Relaxed crystal structures

CoRu2O4 (Fd-3m), relaxed in r2SCAN+U:
{"group": "Fd-3m", "origin": 2, "cell": {"a": 8.518}, "sites": [["Co", "8a", 0.125, 0.125, 0.125], ["Ru", "16d", 0.5, 0.5, 0.5], ["O", "32e", 0.2578, 0.2578, 0.2578]]}

CoIr2O4 (Fd-3m), relaxed in r2SCAN+U:
{"group": "Fd-3m", "origin": 2, "cell": {"a": 8.644}, "sites": [["Co", "8a", 0.125, 0.125, 0.125], ["Ir", "16d", 0.5, 0.5, 0.5], ["O", "32e", 0.2608, 0.2608, 0.2608]]}

CoTi2O4 (I41/a), relaxed in r2SCAN+U:
{"group": "I4_1/a", "origin": 2, "cell": {"a": 6.038, "c": 8.592}, "sites": [["Co", "4a", 0, 0.25, 0.125], ["Ti", "8d", 0, 0, 0.5], ["O", "16f", 0.0098, 0.0209, 0.7431]]}
